Relaxed surfaces of W7Mo (R-3m)

Miller indices refer to the conventional cell with roughly a = 9.0 Å, c = 11.0 Å. A slab's termination, or an adsorbate's site, needn't be the most stable one. Unless it was free, the lattice is the bulk crystal's, which may come from another functional.

A (0001) slab with H2O added as an adsorbate (H2Mo6OW42), relaxed in r2SCAN with the first 24 atoms held:
51
Lattice="8.9563 0 0 -4.4782 7.7564 0 0 0 24.7966" pbc="T T F"
W 2.247 1.297 6.395
W 6.71 1.297 6.395
Mo 0 5.171 6.378
W 4.478 5.162 6.395
W 0 2.584 7.122
W 4.478 2.585 7.13
W -2.24 6.464 7.122
W 2.24 6.464 7.122
W 0 0 7.838
W 4.478 0.005 7.827
W 2.243 3.876 7.827
W 6.713 3.876 7.827
Mo 0 5.171 8.848
W 2.24 1.293 8.883
W 6.717 1.293 8.883
W 4.478 5.17 8.883
W 0 2.591 9.741
Mo 4.478 2.585 9.749
W -2.234 6.461 9.741
W 2.234 6.461 9.741
W 0 0 10.689
W -2.238 3.879 10.677
W 2.238 3.879 10.677
W 0 7.755 10.677
W 2.233 1.295 11.618
W 6.723 1.295 11.618
W 0 5.167 11.603
W 4.478 5.172 11.62
Mo 4.478 2.583 12.543
W 0 2.579 12.559
W -2.244 6.47 12.551
W 2.244 6.47 12.55
W 4.478 0.003 13.381
W -2.242 3.882 13.416
W 2.242 3.882 13.416
Mo 4.478 7.754 13.453
W 0 5.177 14.444
W 2.252 1.294 14.464
W 6.704 1.294 14.465
W 4.478 5.17 14.467
W 0.001 2.592 15.174
W 4.478 2.571 15.163
W -2.227 6.468 15.178
W 2.226 6.469 15.177
W 2.258 3.881 15.897
W 6.7 3.879 15.897
Mo 4.477 7.753 15.917
W 4.475 0.029 15.958
H -0.695 6.291 17.981
H 0.836 6.433 18.05
O 0.014 6.952 18.079

A (0001) slab with H2O added as an adsorbate (H2Mo6OW42), relaxed in r2SCAN with the first 24 atoms held:
51
Lattice="8.9563 0 0 -4.4782 7.7564 0 0 0 24.7966" pbc="T T F"
W 2.247 1.297 6.395
W 6.71 1.297 6.395
Mo 0 5.171 6.378
W 4.478 5.162 6.395
W 0 2.584 7.122
W 4.478 2.585 7.13
W -2.24 6.464 7.122
W 2.24 6.464 7.122
W 0 0 7.838
W 4.478 0.005 7.827
W 2.243 3.876 7.827
W 6.713 3.876 7.827
Mo 0 5.171 8.848
W 2.24 1.293 8.883
W 6.717 1.293 8.883
W 4.478 5.17 8.883
W 0 2.591 9.741
Mo 4.478 2.585 9.749
W -2.234 6.461 9.741
W 2.234 6.461 9.741
W 0 0 10.689
W -2.238 3.879 10.677
W 2.238 3.879 10.677
W 0 7.755 10.677
W 2.242 1.295 11.618
W 6.714 1.295 11.618
W 0 5.171 11.605
W 4.478 5.169 11.617
W 0 2.577 12.552
Mo 4.478 2.586 12.551
W -2.246 6.47 12.551
W 2.246 6.47 12.552
Mo -0.001 0.003 13.415
W -2.237 3.883 13.415
W 2.236 3.882 13.415
W 0 7.755 13.416
W 0.001 5.175 14.45
W 2.235 1.295 14.466
W 6.721 1.295 14.465
W 4.479 5.174 14.464
W -0.001 2.575 15.171
W 4.478 2.589 15.164
W -2.245 6.468 15.176
W 2.247 6.469 15.178
W 4.476 0.007 15.9
W -2.239 3.88 15.897
W 2.24 3.878 15.897
Mo -0.006 0.022 15.973
H 3.962 6.133 17.936
H -3.507 6.479 18.072
O 4.565 6.881 18.093

A (0001) slab with NH3 added as an adsorbate (H3Mo6NW42), relaxed in r2SCAN with the first 24 atoms held:
52
Lattice="8.9563 0 0 -4.4782 7.7564 0 0 0 24.7966" pbc="T T F"
W 2.247 1.297 6.395
W 6.71 1.297 6.395
Mo 0 5.171 6.378
W 4.478 5.162 6.395
W 0 2.584 7.122
W 4.478 2.585 7.13
W -2.24 6.464 7.122
W 2.24 6.464 7.122
W 0 0 7.838
W 4.478 0.005 7.827
W 2.243 3.876 7.827
W 6.713 3.876 7.827
Mo 0 5.171 8.848
W 2.24 1.293 8.883
W 6.717 1.293 8.883
W 4.478 5.17 8.883
W 0 2.591 9.741
Mo 4.478 2.585 9.749
W -2.234 6.461 9.741
W 2.234 6.461 9.741
W 0 0 10.689
W -2.238 3.879 10.677
W 2.238 3.879 10.677
W 0 7.755 10.677
W 2.237 1.284 11.616
W 6.718 1.292 11.622
W -0.006 5.174 11.602
W 4.485 5.176 11.616
Mo 4.477 2.586 12.541
W 0.002 2.579 12.551
W -2.245 6.466 12.558
W 2.245 6.465 12.551
W 4.481 0.002 13.418
W 2.242 3.877 13.353
W 6.716 3.874 13.418
Mo 8.953 0.002 13.453
W 0.005 5.167 14.445
W 2.244 1.303 14.464
W 6.712 1.295 14.48
W 4.47 5.16 14.464
W 0.018 2.6 15.182
W 4.455 2.598 15.175
W 2.235 6.438 15.182
W -2.236 6.461 15.174
W 4.483 0.015 15.895
Mo 8.948 0.004 15.909
W 6.706 3.865 15.895
W 2.255 3.867 15.966
N 1.982 4.01 18.208
H 1.127 4.533 18.369
H 1.889 3.091 18.627
H 2.755 4.501 18.645

A (0001) slab with NH3 added as an adsorbate (H3Mo6NW42), relaxed in r2SCAN with the first 24 atoms held:
52
Lattice="8.9563 0 0 -4.4782 7.7564 0 0 0 24.7966" pbc="T T F"
W 2.247 1.297 6.395
W 6.71 1.297 6.395
Mo 0 5.171 6.378
W 4.478 5.162 6.395
W 0 2.584 7.122
W 4.478 2.585 7.13
W -2.24 6.464 7.122
W 2.24 6.464 7.122
W 0 0 7.838
W 4.478 0.005 7.827
W 2.243 3.876 7.827
W 6.713 3.876 7.827
Mo 0 5.171 8.848
W 2.24 1.293 8.883
W 6.717 1.293 8.883
W 4.478 5.17 8.883
W 0 2.591 9.741
Mo 4.478 2.585 9.749
W -2.234 6.461 9.741
W 2.234 6.461 9.741
W 0 0 10.689
W -2.238 3.879 10.677
W 2.238 3.879 10.677
W 0 7.755 10.677
W 2.244 1.296 11.617
W 6.712 1.296 11.617
W 0 5.17 11.607
W 4.478 5.166 11.616
W 0 2.578 12.55
Mo 4.478 2.586 12.551
W -2.246 6.469 12.553
W 2.246 6.469 12.553
Mo 0 0.005 13.391
W -2.235 3.881 13.417
W 2.235 3.881 13.417
W 0 7.754 13.416
W 2.236 1.294 14.468
W 6.72 1.294 14.468
W 0 5.175 14.459
W 4.478 5.173 14.462
W 0 2.567 15.178
W 4.478 2.589 15.167
W -2.253 6.472 15.18
W 2.253 6.472 15.18
W 4.478 0.005 15.895
W 2.239 3.876 15.896
W 6.717 3.876 15.896
Mo 0 0.02 15.976
H 4.484 6.169 18.181
N 4.482 7.185 18.196
H -3.647 7.502 18.689
H 3.656 7.499 18.692
